Relaxed structures from a DFT study of the reaction N-WF5* + NH3 → N-WF4(NH2)* + HF (co-reactant's ligand exchange; following N-H* + WF6 → N-WF5* + HF; the grafted W is bonded to one N of the surface; one surface proton has also moved) on β-Si3N4(0001) with 6.0 NH2 and 6.0 NH per nm²

They can include metastable forms and reference structures, such as a clean host or a free molecule. Learned potentials proposed many of the starting structures, and made any amorphous part.

A slab (F5H47N70Si45W), relaxed in r2SCAN+rVV10 with the first 60 atoms held:
168
Lattice="13.1581 0 0 -6.5791 11.3953 0 0 0 25" pbc="T T F"
H 10.907 0.976 6
H 6.859 1.361 6
H 1.971 1.461 6
H 4.328 4.775 6
H 0.28 5.159 6
H 8.55 5.26 6
H -2.251 8.573 6
H 6.859 8.958 6
H 1.971 9.058 6
H 4.546 1.866 6.36
H -0.657 2.727 6.36
H 9.268 3.005 6.359
H -2.033 5.664 6.36
H 5.922 6.525 6.36
H 2.69 6.803 6.359
H 4.546 9.463 6.36
H -0.657 10.323 6.36
H -3.89 10.602 6.359
N 8.772 0 7.197
Si 10.487 0.212 7.197
Si 7.731 1.378 7.197
Si 1.52 2.207 7.197
N -0.203 2.392 7.197
N 4.609 2.426 7.197
N 8.752 2.779 7.197
N 2.193 3.798 7.197
Si 3.908 4.011 7.197
Si 1.152 5.177 7.197
Si 8.099 6.006 7.197
N -1.97 6.225 7.197
N 6.376 6.19 7.197
N 2.173 6.577 7.197
N -4.386 7.597 7.197
Si -2.672 7.809 7.197
Si 7.731 8.975 7.197
Si 1.52 9.804 7.197
N -0.203 9.989 7.197
N 4.609 10.023 7.197
N -4.406 10.375 7.197
N 4.386 0 8.649
N 10.985 1.02 8.649
N 1.97 1.372 8.649
N 6.782 1.406 8.649
Si 5.059 1.591 8.649
Si -1.152 2.42 8.649
Si 9.251 3.586 8.649
N -2.193 3.798 8.649
N 4.406 4.818 8.649
N 0.203 5.205 8.649
N 8.549 5.171 8.649
Si -1.52 5.39 8.649
Si 5.427 6.218 8.649
Si 2.672 7.384 8.649
N 4.386 7.597 8.649
N -2.173 8.617 8.649
N 1.97 8.969 8.649
N 6.782 9.003 8.649
Si 5.059 9.188 8.649
Si -1.152 10.017 8.649
Si -3.908 11.183 8.649
N 8.771 0 10.119
Si 10.492 0.198 10.109
Si 7.736 1.386 10.103
Si 1.506 2.207 10.106
N -0.221 2.396 10.099
N 4.615 2.412 10.095
N 8.754 2.794 10.094
N 2.188 3.801 10.128
Si 3.913 3.997 10.105
Si 1.165 5.193 10.1
Si 8.087 6.008 10.101
N -1.973 6.211 10.102
N 6.364 6.182 10.097
N 2.18 6.592 10.096
N -4.383 7.599 10.125
Si -2.67 7.807 10.097
Si 7.738 8.989 10.101
Si 1.511 9.805 10.103
N -0.217 9.988 10.091
N 4.618 10.008 10.092
N -4.394 10.387 10.096
Si -1.494 5.335 11.505
N 4.387 0.003 11.646
N 10.984 0.99 11.566
N 1.951 1.38 11.559
N 6.798 1.424 11.557
Si 5.079 1.593 11.562
Si -1.165 2.38 11.563
Si 9.238 3.593 11.556
N 10.961 3.786 11.638
N 4.409 4.794 11.557
N 0.212 5.241 11.565
N 8.563 5.19 11.558
Si 5.411 6.197 11.557
Si 2.671 7.406 11.558
N 4.39 7.59 11.64
N -2.151 8.599 11.554
N 1.952 8.973 11.554
N 6.798 9.003 11.55
Si 5.077 9.178 11.551
Si -1.148 10.024 11.556
Si -3.911 11.206 11.557
N -0.157 2.42 12.931
N 4.567 2.453 12.943
N 8.758 2.727 12.942
N 6.414 6.19 12.943
N 2.179 6.529 12.935
N -0.148 10.025 12.937
N 4.584 10.038 12.928
N -4.399 10.305 12.924
Si 7.73 1.358 13.026
Si 1.532 2.203 13.036
Si 3.903 4.024 13.032
Si 1.174 5.16 13.021
Si 8.098 5.995 13.025
N -2.001 6.229 12.999
Si -2.724 7.914 13.019
Si 7.711 8.958 13.02
Si 1.551 9.808 13.028
N 8.779 0.001 13.149
Si 10.489 0.206 13.058
N 2.194 3.793 13.156
N 8.771 7.585 13.152
H -2.641 5.613 13.548
H 4.165 1.825 13.64
H 9.494 2.734 13.646
H -1.16 6.254 13.602
H 2.91 6.525 13.645
H 4.222 9.411 13.644
H -0.464 10.721 13.616
H -0.625 2.852 13.722
H 6.056 6.831 13.651
H -3.708 10.351 13.669
N 6.739 1.275 14.433
N 2.09 1.38 14.44
N 4.307 4.92 14.444
N 8.745 5.209 14.398
N 0.21 5.264 14.449
N -2.2 8.716 14.423
N 6.743 8.872 14.437
N 2.106 8.99 14.435
N 10.937 0.923 14.525
H -1.232 9.008 14.455
H 1.733 0.448 14.593
H 6.073 2.023 14.566
H 8.576 4.237 14.599
H 6.089 9.619 14.622
H 11.877 1.207 14.74
H 5.277 5.081 14.668
H 1.749 8.076 14.668
F -1.852 3.748 15.049
H 10.261 1.314 15.173
H 8.993 5.741 15.218
H 7.297 1.147 15.271
H 1.964 1.937 15.278
H 3.77 4.681 15.267
H -2.469 8.271 15.291
H 7.234 8.598 15.277
H 2.196 9.572 15.256
W -0.57 4.826 15.988
F -1.9 6.184 15.981
F 0.541 3.324 16.25
N 9.165 2.32 16.761
H 10.006 2.873 16.927
H 8.39 2.96 16.901
F 0.441 5.865 17.155
H 9.115 1.663 17.533
F -1.535 4.082 17.513

A slab (F5H47N70Si45W), relaxed in r2SCAN+rVV10 with the first 60 atoms held:
168
Lattice="13.1581 0 0 -6.5791 11.3953 0 0 0 25" pbc="T T F"
H 10.907 0.976 6
H 6.859 1.361 6
H 1.971 1.461 6
H 4.328 4.775 6
H 0.28 5.159 6
H 8.55 5.26 6
H -2.251 8.573 6
H 6.859 8.958 6
H 1.971 9.058 6
H 4.546 1.866 6.36
H -0.657 2.727 6.36
H 9.268 3.005 6.359
H -2.033 5.664 6.36
H 5.922 6.525 6.36
H 2.69 6.803 6.359
H 4.546 9.463 6.36
H -0.657 10.323 6.36
H -3.89 10.602 6.359
N 8.772 0 7.197
Si 10.487 0.212 7.197
Si 7.731 1.378 7.197
Si 1.52 2.207 7.197
N -0.203 2.392 7.197
N 4.609 2.426 7.197
N 8.752 2.779 7.197
N 2.193 3.798 7.197
Si 3.908 4.011 7.197
Si 1.152 5.177 7.197
Si 8.099 6.006 7.197
N -1.97 6.225 7.197
N 6.376 6.19 7.197
N 2.173 6.577 7.197
N -4.386 7.597 7.197
Si -2.672 7.809 7.197
Si 7.731 8.975 7.197
Si 1.52 9.804 7.197
N -0.203 9.989 7.197
N 4.609 10.023 7.197
N -4.406 10.375 7.197
N 4.386 0 8.649
N 10.985 1.02 8.649
N 1.97 1.372 8.649
N 6.782 1.406 8.649
Si 5.059 1.591 8.649
Si -1.152 2.42 8.649
Si 9.251 3.586 8.649
N -2.193 3.798 8.649
N 4.406 4.818 8.649
N 0.203 5.205 8.649
N 8.549 5.171 8.649
Si -1.52 5.39 8.649
Si 5.427 6.218 8.649
Si 2.672 7.384 8.649
N 4.386 7.597 8.649
N -2.173 8.617 8.649
N 1.97 8.969 8.649
N 6.782 9.003 8.649
Si 5.059 9.188 8.649
Si -1.152 10.017 8.649
Si -3.908 11.183 8.649
Si 10.493 0.196 10.105
Si 7.736 1.383 10.103
Si 1.506 2.207 10.107
N -0.221 2.395 10.101
N 4.614 2.411 10.095
N 8.753 2.792 10.091
N 2.19 3.799 10.124
Si 3.915 3.998 10.106
Si 1.167 5.191 10.092
Si 8.086 6.009 10.1
N -1.98 6.209 10.1
N 6.363 6.186 10.098
N 2.184 6.589 10.092
N -4.385 7.601 10.127
Si -2.672 7.808 10.099
Si 7.736 8.991 10.104
Si 1.511 9.804 10.103
N -0.217 9.986 10.092
N 4.623 10.008 10.098
N -4.394 10.388 10.098
N 2.195 11.394 10.119
N 0.206 5.233 11.543
Si -1.5 5.332 11.501
N 1.958 8.969 11.549
N 4.387 0.002 11.649
N 10.987 0.993 11.56
N 1.947 1.376 11.562
N 6.795 1.411 11.552
Si 5.08 1.593 11.562
Si -1.164 2.386 11.565
Si 9.227 3.587 11.558
N 10.953 3.781 11.648
N 4.41 4.799 11.556
N 8.563 5.188 11.554
Si 5.414 6.198 11.561
Si 2.677 7.403 11.553
N 4.395 7.595 11.647
N -2.151 8.595 11.559
N 6.801 9.01 11.56
Si 5.079 9.184 11.566
Si -1.149 10.021 11.556
Si -3.911 11.204 11.561
N -0.158 2.421 12.941
N 4.58 2.465 12.94
N 8.731 2.722 12.938
N 6.42 6.186 12.947
N 2.18 6.521 12.922
N -0.151 10.01 12.935
N 4.579 10.048 12.949
N -4.397 10.309 12.935
Si 10.475 0.219 13.036
Si 7.714 1.344 13.031
Si 1.537 2.209 13.035
Si 3.903 4.03 13.034
Si 1.168 5.157 12.994
Si 8.104 5.994 13.023
N -2.004 6.212 12.998
Si -2.707 7.897 13.025
Si 7.721 8.955 13.028
Si 1.55 9.79 13.027
N 2.195 3.795 13.134
N -4.376 7.582 13.157
N 2.193 11.385 13.151
H -2.664 5.604 13.535
H 9.493 2.665 13.616
H -1.162 6.186 13.615
H 2.909 6.504 13.635
H 4.16 9.421 13.639
H -0.478 10.695 13.617
H 4.225 1.839 13.659
H -0.571 2.927 13.719
H 6.059 6.82 13.659
H -3.72 10.379 13.689
N 10.868 1.132 14.437
N 6.737 1.247 14.434
N 8.776 5.185 14.379
N 0.172 5.253 14.381
N -2.158 8.665 14.447
N 6.749 8.859 14.439
N 2.117 8.976 14.43
N 2.085 1.411 14.459
N 4.278 4.92 14.452
H -1.177 8.914 14.458
H 8.531 4.226 14.57
H 1.77 8.043 14.607
H 6.065 9.581 14.608
H 1.693 0.506 14.675
H 11.818 1.332 14.705
H 6.114 1.993 14.694
H 5.236 5.081 14.72
H 7.085 0.724 15.227
H 8.961 5.707 15.223
H 10.3 0.948 15.252
H 2.065 2.008 15.278
H 3.683 4.742 15.252
H -2.409 8.177 15.299
H 7.226 8.59 15.288
H 1.965 9.539 15.262
F -1.898 5.928 16.036
F -0.885 3.483 16.127
W -0.139 5.217 16.142
F 0.467 6.995 16.427
H -0.877 10.361 16.447
F 1.577 4.514 16.497
H 0.159 9.144 16.734
N 0.079 10.158 16.721
H 0.157 10.451 17.689
F -0.342 5.156 18.054

A slab (F5H47N70Si45W), relaxed in r2SCAN+rVV10 with the first 60 atoms held:
168
Lattice="13.1581 0 0 -6.5791 11.3953 0 0 0 25" pbc="T T F"
H 10.907 0.976 6
H 6.859 1.361 6
H 1.971 1.461 6
H 4.328 4.775 6
H 0.28 5.159 6
H 8.55 5.26 6
H -2.251 8.573 6
H 6.859 8.958 6
H 1.971 9.058 6
H 4.546 1.866 6.36
H -0.657 2.727 6.36
H 9.268 3.005 6.359
H -2.033 5.664 6.36
H 5.922 6.525 6.36
H 2.69 6.803 6.359
H 4.546 9.463 6.36
H -0.657 10.323 6.36
H -3.89 10.602 6.359
N 8.772 0 7.197
Si 10.487 0.212 7.197
Si 7.731 1.378 7.197
Si 1.52 2.207 7.197
N -0.203 2.392 7.197
N 4.609 2.426 7.197
N 8.752 2.779 7.197
N 2.193 3.798 7.197
Si 3.908 4.011 7.197
Si 1.152 5.177 7.197
Si 8.099 6.006 7.197
N -1.97 6.225 7.197
N 6.376 6.19 7.197
N 2.173 6.577 7.197
N -4.386 7.597 7.197
Si -2.672 7.809 7.197
Si 7.731 8.975 7.197
Si 1.52 9.804 7.197
N -0.203 9.989 7.197
N 4.609 10.023 7.197
N -4.406 10.375 7.197
N 4.386 0 8.649
N 10.985 1.02 8.649
N 1.97 1.372 8.649
N 6.782 1.406 8.649
Si 5.059 1.591 8.649
Si -1.152 2.42 8.649
Si 9.251 3.586 8.649
N -2.193 3.798 8.649
N 4.406 4.818 8.649
N 0.203 5.205 8.649
N 8.549 5.171 8.649
Si -1.52 5.39 8.649
Si 5.427 6.218 8.649
Si 2.672 7.384 8.649
N 4.386 7.597 8.649
N -2.173 8.617 8.649
N 1.97 8.969 8.649
N 6.782 9.003 8.649
Si 5.059 9.188 8.649
Si -1.152 10.017 8.649
Si -3.908 11.183 8.649
N 8.772 -0.001 10.124
Si 10.493 0.198 10.109
Si 7.736 1.386 10.103
Si 1.506 2.208 10.105
N -0.222 2.394 10.099
N 4.617 2.412 10.095
N 8.755 2.794 10.094
N 2.189 3.801 10.126
Si 3.914 3.998 10.107
Si 1.166 5.193 10.1
Si 8.086 6.01 10.099
N -1.974 6.21 10.102
N 6.364 6.184 10.096
N 2.178 6.594 10.097
N -4.383 7.601 10.125
Si -2.67 7.807 10.097
Si 7.738 8.991 10.101
Si 1.511 9.803 10.105
N -0.216 9.989 10.09
N 4.618 10.008 10.092
N -4.393 10.387 10.095
Si -1.494 5.336 11.506
N 6.798 9.006 11.55
Si 5.076 9.174 11.55
N 4.389 0.004 11.645
N 10.983 0.991 11.568
N 1.951 1.379 11.556
N 6.8 1.424 11.559
Si 5.078 1.596 11.564
Si -1.163 2.381 11.564
Si 9.238 3.596 11.553
N 10.961 3.785 11.645
N 4.411 4.794 11.558
N 0.211 5.239 11.563
N 8.565 5.193 11.555
Si 5.409 6.195 11.555
Si 2.668 7.402 11.565
N 4.387 7.589 11.64
N -2.148 8.599 11.553
N 1.951 8.972 11.558
Si -1.148 10.025 11.553
Si -3.91 11.207 11.555
N -0.153 2.416 12.934
N 4.569 2.454 12.943
N 8.755 2.73 12.941
N 6.419 6.205 12.933
N 2.175 6.525 12.945
N -0.147 10.029 12.934
N 4.581 10.035 12.926
N -4.4 10.31 12.924
Si 7.729 1.359 13.027
Si 1.541 2.205 13.034
Si 3.91 4.031 13.046
Si 1.171 5.152 13.024
Si 8.099 6.005 13.018
N -2.004 6.23 12.998
Si -2.719 7.917 13.019
Si 7.712 8.963 13.02
Si 1.551 9.805 13.033
Si 10.489 0.201 13.053
N -4.383 7.591 13.15
N 8.779 0.003 13.169
N 2.198 3.792 13.151
H -2.651 5.618 13.544
H 4.173 1.826 13.642
H 9.492 2.764 13.641
H -1.164 6.239 13.606
H 2.924 6.484 13.639
H 6.055 6.834 13.647
H 4.224 9.408 13.645
H -0.474 10.722 13.609
H -0.601 2.88 13.718
H -3.714 10.361 13.672
N 6.735 1.285 14.43
N 2.1 1.381 14.437
N 4.323 4.93 14.438
N 0.172 5.221 14.429
N 8.749 5.216 14.391
N -2.193 8.719 14.423
N 6.746 8.879 14.437
N 2.102 8.986 14.437
N 10.98 0.894 14.527
H -1.222 8.999 14.454
H 1.727 0.46 14.611
H 6.073 2.028 14.601
H 8.516 4.262 14.611
H 5.301 5.114 14.601
H 6.093 9.626 14.626
H 11.926 1.195 14.692
H 1.779 8.055 14.65
H 10.346 1.349 15.161
F -1.899 3.714 15.188
H 8.954 5.756 15.219
H 7.197 0.995 15.281
H 2.006 1.957 15.266
H 3.859 4.669 15.315
H -2.465 8.274 15.29
H 7.233 8.597 15.276
H 2.198 9.55 15.269
W -0.576 4.829 16.004
F -1.889 6.198 15.985
F 0.524 3.306 16.255
F 0.532 5.907 17.062
N 3.17 4.353 17.226
H 2.471 3.622 17.311
H 2.683 5.208 17.471
F -1.385 4.219 17.646
H 3.858 4.189 17.952

A slab (F5H47N70Si45W), relaxed in r2SCAN+rVV10 with the first 60 atoms held:
168
Lattice="13.1581 0 0 -6.5791 11.3953 0 0 0 25" pbc="T T F"
H 10.907 0.976 6
H 6.859 1.361 6
H 1.971 1.461 6
H 4.328 4.775 6
H 0.28 5.159 6
H 8.55 5.26 6
H -2.251 8.573 6
H 6.859 8.958 6
H 1.971 9.058 6
H 4.546 1.866 6.36
H -0.657 2.727 6.36
H 9.268 3.005 6.359
H -2.033 5.664 6.36
H 5.922 6.525 6.36
H 2.69 6.803 6.359
H 4.546 9.463 6.36
H -0.657 10.323 6.36
H -3.89 10.602 6.359
N 8.772 0 7.197
Si 10.487 0.212 7.197
Si 7.731 1.378 7.197
Si 1.52 2.207 7.197
N -0.203 2.392 7.197
N 4.609 2.426 7.197
N 8.752 2.779 7.197
N 2.193 3.798 7.197
Si 3.908 4.011 7.197
Si 1.152 5.177 7.197
Si 8.099 6.006 7.197
N -1.97 6.225 7.197
N 6.376 6.19 7.197
N 2.173 6.577 7.197
N -4.386 7.597 7.197
Si -2.672 7.809 7.197
Si 7.731 8.975 7.197
Si 1.52 9.804 7.197
N -0.203 9.989 7.197
N 4.609 10.023 7.197
N -4.406 10.375 7.197
N 4.386 0 8.649
N 10.985 1.02 8.649
N 1.97 1.372 8.649
N 6.782 1.406 8.649
Si 5.059 1.591 8.649
Si -1.152 2.42 8.649
Si 9.251 3.586 8.649
N -2.193 3.798 8.649
N 4.406 4.818 8.649
N 0.203 5.205 8.649
N 8.549 5.171 8.649
Si -1.52 5.39 8.649
Si 5.427 6.218 8.649
Si 2.672 7.384 8.649
N 4.386 7.597 8.649
N -2.173 8.617 8.649
N 1.97 8.969 8.649
N 6.782 9.003 8.649
Si 5.059 9.188 8.649
Si -1.152 10.017 8.649
Si -3.908 11.183 8.649
N 8.771 0 10.119
Si 10.492 0.198 10.109
Si 7.736 1.386 10.103
Si 1.506 2.207 10.106
N -0.221 2.396 10.098
N 4.615 2.412 10.094
N 8.754 2.795 10.094
N 2.188 3.801 10.128
Si 3.913 3.997 10.104
Si 1.165 5.193 10.1
Si 8.087 6.008 10.101
N -1.972 6.211 10.102
N 6.364 6.182 10.097
N 2.18 6.592 10.096
N -4.382 7.599 10.125
Si -2.669 7.807 10.097
Si 7.738 8.989 10.1
Si 1.51 9.805 10.104
N -0.217 9.988 10.092
N 4.618 10.008 10.092
N -4.394 10.387 10.096
Si -1.494 5.335 11.505
N 6.798 9.002 11.55
N 4.387 0.003 11.646
N 10.984 0.99 11.565
N 1.951 1.38 11.559
N 6.798 1.424 11.557
Si 5.079 1.593 11.561
Si -1.165 2.38 11.562
Si 9.238 3.593 11.556
N 10.961 3.786 11.637
N 4.409 4.794 11.557
N 0.212 5.241 11.566
N 8.564 5.191 11.558
Si 5.41 6.196 11.557
Si 2.671 7.407 11.559
N 4.389 7.59 11.639
N -2.15 8.598 11.555
N 1.952 8.973 11.555
Si 5.077 9.178 11.551
Si -1.148 10.024 11.556
Si -3.911 11.205 11.556
N -0.157 2.42 12.93
N 4.566 2.452 12.943
N 8.757 2.73 12.942
N 6.413 6.189 12.942
N 2.179 6.528 12.936
N -0.148 10.027 12.937
N 4.585 10.038 12.927
N -4.399 10.304 12.923
Si 7.731 1.359 13.027
Si 1.532 2.202 13.036
Si 3.903 4.023 13.032
Si 1.174 5.16 13.023
Si 8.096 5.994 13.026
N -2.001 6.228 12.999
Si -2.724 7.914 13.019
Si 7.711 8.958 13.02
Si 1.552 9.809 13.029
N 8.78 0.002 13.149
Si 10.49 0.206 13.057
N 2.194 3.793 13.156
N 8.771 7.584 13.151
H -2.638 5.611 13.548
H 4.165 1.824 13.64
H -1.16 6.255 13.601
H 2.91 6.526 13.646
H 4.229 9.413 13.647
H -0.463 10.724 13.616
H 9.482 2.754 13.655
H -0.625 2.85 13.722
H 6.052 6.823 13.653
H -3.708 10.349 13.669
N 6.741 1.279 14.435
N 2.09 1.378 14.438
N 4.308 4.919 14.444
N 8.737 5.213 14.405
N -2.199 8.716 14.422
N 6.744 8.873 14.438
H -1.233 9.012 14.45
N 2.106 8.991 14.435
N 10.941 0.913 14.529
N 0.21 5.259 14.451
H 1.734 0.444 14.587
H 6.073 2.027 14.56
H 8.554 4.248 14.626
H 6.095 9.623 14.627
H 11.881 1.203 14.74
H 5.279 5.074 14.67
H 1.748 8.076 14.667
F -1.872 3.758 15.029
H 10.265 1.326 15.162
H 8.985 5.755 15.219
H 7.305 1.171 15.272
H 1.959 1.931 15.278
H 3.771 4.678 15.266
H -2.465 8.272 15.291
H 7.236 8.596 15.275
H 2.193 9.572 15.257
W -0.582 4.814 15.982
F -1.894 6.188 15.982
F 0.508 3.295 16.233
N 9.17 2.268 16.794
H 9.957 2.904 16.917
H 8.352 2.779 17.11
F 0.44 5.824 17.165
H 9.31 1.536 17.483
F -1.566 4.071 17.494

A slab (F4H46N70Si45W), relaxed in r2SCAN+rVV10 with the first 60 atoms held:
166
Lattice="13.1581 0 0 -6.5791 11.3953 0 0 0 25" pbc="T T F"
H 10.907 0.976 6
H 6.859 1.361 6
H 1.971 1.461 6
H 4.328 4.775 6
H 0.28 5.159 6
H 8.55 5.26 6
H -2.251 8.573 6
H 6.859 8.958 6
H 1.971 9.058 6
H 4.546 1.866 6.36
H -0.657 2.727 6.36
H 9.268 3.005 6.359
H -2.033 5.664 6.36
H 5.922 6.525 6.36
H 2.69 6.803 6.359
H 4.546 9.463 6.36
H -0.657 10.323 6.36
H -3.89 10.602 6.359
N 8.772 0 7.197
Si 10.487 0.212 7.197
Si 7.731 1.378 7.197
Si 1.52 2.207 7.197
N -0.203 2.392 7.197
N 4.609 2.426 7.197
N 8.752 2.779 7.197
N 2.193 3.798 7.197
Si 3.908 4.011 7.197
Si 1.152 5.177 7.197
Si 8.099 6.006 7.197
N -1.97 6.225 7.197
N 6.376 6.19 7.197
N 2.173 6.577 7.197
N -4.386 7.597 7.197
Si -2.672 7.809 7.197
Si 7.731 8.975 7.197
Si 1.52 9.804 7.197
N -0.203 9.989 7.197
N 4.609 10.023 7.197
N -4.406 10.375 7.197
N 4.386 0 8.649
N 10.985 1.02 8.649
N 1.97 1.372 8.649
N 6.782 1.406 8.649
Si 5.059 1.591 8.649
Si -1.152 2.42 8.649
Si 9.251 3.586 8.649
N -2.193 3.798 8.649
N 4.406 4.818 8.649
N 0.203 5.205 8.649
N 8.549 5.171 8.649
Si -1.52 5.39 8.649
Si 5.427 6.218 8.649
Si 2.672 7.384 8.649
N 4.386 7.597 8.649
N -2.173 8.617 8.649
N 1.97 8.969 8.649
N 6.782 9.003 8.649
Si 5.059 9.188 8.649
Si -1.152 10.017 8.649
Si -3.908 11.183 8.649
N 8.771 -0.001 10.122
Si 10.492 0.199 10.11
Si 7.737 1.387 10.104
Si 1.505 2.206 10.106
N -0.221 2.394 10.1
N 4.618 2.412 10.096
N 8.753 2.795 10.095
N 2.188 3.8 10.127
Si 3.913 3.996 10.104
Si 1.165 5.192 10.1
Si 8.087 6.01 10.102
N -1.974 6.21 10.101
N 6.363 6.185 10.096
N 2.178 6.593 10.097
N -4.382 7.601 10.124
Si -2.669 7.806 10.097
Si 7.738 8.99 10.1
Si 1.51 9.805 10.103
N -0.216 9.988 10.091
N 4.617 10.008 10.093
N -4.393 10.387 10.095
Si -1.494 5.333 11.502
N 6.798 9.004 11.55
Si 5.077 9.175 11.55
N 4.391 0.003 11.647
N 10.981 0.991 11.568
N 1.956 1.38 11.557
N 6.803 1.426 11.562
Si 5.082 1.594 11.564
Si -1.165 2.38 11.565
Si 9.236 3.599 11.554
N 10.959 3.785 11.636
N 4.407 4.796 11.555
N 0.211 5.24 11.562
N 8.559 5.193 11.561
Si 5.408 6.199 11.553
Si 2.666 7.403 11.562
N 4.385 7.59 11.639
N -2.146 8.595 11.556
N 1.952 8.974 11.557
Si -1.147 10.021 11.555
Si -3.908 11.205 11.556
N -0.154 2.419 12.929
N 4.572 2.454 12.946
N 8.757 2.735 12.943
N 6.406 6.195 12.936
N 2.174 6.523 12.943
N -0.144 10.032 12.935
N 4.585 10.032 12.929
N -4.394 10.302 12.923
Si 7.737 1.362 13.03
Si 1.535 2.201 13.036
Si 3.902 4.023 13.028
Si 1.163 5.152 13.026
Si 8.088 5.999 13.033
N -2.01 6.219 12.994
Si -2.721 7.905 13.019
Si 7.714 8.956 13.019
Si 1.555 9.814 13.027
Si 10.499 0.201 13.061
N 8.773 7.584 13.146
N 8.786 0.007 13.163
N 2.196 3.792 13.154
H -2.645 5.596 13.53
H 4.159 1.827 13.638
H -1.171 6.219 13.609
H 2.924 6.495 13.633
H 4.23 9.405 13.648
H -0.468 10.728 13.608
H -0.618 2.797 13.749
H 9.456 2.836 13.673
H 6.046 6.826 13.65
H -3.696 10.335 13.663
N 6.743 1.283 14.433
N 2.101 1.371 14.433
N 4.309 4.921 14.443
N 0.15 5.22 14.416
N 8.667 5.229 14.432
N -2.189 8.703 14.424
N 6.748 8.87 14.437
H -1.221 8.997 14.437
N 2.104 8.986 14.43
H 1.767 0.426 14.554
N 11.028 0.832 14.553
H 6.073 2.02 14.595
H 5.284 5.08 14.648
H 1.745 8.064 14.625
H 6.098 9.616 14.635
H 12.018 0.986 14.681
H 8.484 4.268 14.661
H 10.536 1.557 15.054
F -2.085 3.702 15.151
H 9.099 5.73 15.192
H 7.218 1.018 15.284
H 1.906 1.905 15.273
H 3.81 4.618 15.269
H -2.429 8.227 15.285
H 7.238 8.578 15.271
H 2.187 9.55 15.264
F -1.993 6.117 15.915
F 0.234 3.064 16.023
W -0.632 4.761 15.958
H 1.41 6.3 16.732
N 0.632 5.744 17.05
F -1.341 4.262 17.69
H 0.545 5.74 18.057
